Relaxed crystal structures

Fe2C (Pnnm), relaxed in OFR2:
{"group": "Pnnm", "cell": {"a": 4.197, "b": 4.755, "c": 2.797}, "sites": [["Fe", "4g", 0.2466, 0.3443, 0], ["C", "2a", 0, 0, 0]]}
